Computed properties of NbV2Ir5 (Amm2)

This crystal was derived from V3Ir5 (Amm2; itself a constructed crystal) by replacing 33.3% of the V by Nb in an ordered pattern.

Our DFT code relaxed the cell in r2SCAN, with our DFT code's soft PAW datasets, plane waves to 500 eV, Gaussian smearing of 0.1 eV. That geometry also served for optB88-vdW (VASP). A copy was also relaxed with the hybrid HSE06 (our DFT code) and the machine-learned potential PET-OMat-S.

Computing times, on virtual CPUs of a shared AMD EPYC server
Method | k-points | One run
r2SCAN (our DFT code) | 9×8×8 | 2.3 min on 1 CPU
optB88-vdW (VASP) | 9×8×8 | not given
revTPSS (VASP) | 9×8×8 | not given
MS1 (VASP) | 9×8×8 | not given
HSE06 (our DFT code) | 7×7×7 | 90 s on 6 CPUs
PET-OMat-S | n/a | under 1 s on 1 CPU
One run is the wall time to compute the 8-atom cell from scratch, at fixed geometry with those k-points, plus any analysis of its bands, orbitals and charges, which differs between methods.

HSE06 tends to make a metal's bands too wide and its moments too large, so a GGA is often nearer to measurement. The density of states is a broadened average over interpolated bands, and can be 20% or more from the value at the Fermi level itself.

The crystal is orthorhombic, Amm2 (No. 38), with a = 4.405 Å, b = 5.492 Å, c = 9.444 Å. Its sites are Nb 2a (0, 0, 0.004); V 2a (0, 0, 0.504), 2b (1/2, 0, 0.329); Ir 2b (1/2, 0, 0.832), 4d (0, 0.250, 0.259), 4e (1/2, 0.256, 0.082).

Property | r2SCAN | HSE06 | PET-OMat-S | optB88-vdW
Formation energy (eV/atom) | −0.548 | −0.604 | −0.498 | n/a
Volume per atom (Å³) | 14.28 | 14.09 | 14.60 | n/a
Bulk modulus (GPa) | 312 | n/a | 270 | n/a
Density of states within 0.4 eV of E_F (states/eV per atom) | 0.76 | 0.51 | n/a | 0.84
Shear modulus (GPa) | 159 | n/a | 131 | n/a
Debye temperature from elasticity (K) | 421 | n/a | 383 | n/a

It has no band gap in r2SCAN, and the states at the Fermi level are mainly V d and Ir d. It has none in HSE06 either.

At 0 K, PBEsol in our DFT code finds no imaginary vibration at the zone centre. Its r2SCAN energy of mixing from V3Ir5 and Nb3Ir5 in the Amm2 structure is +4 meV/atom.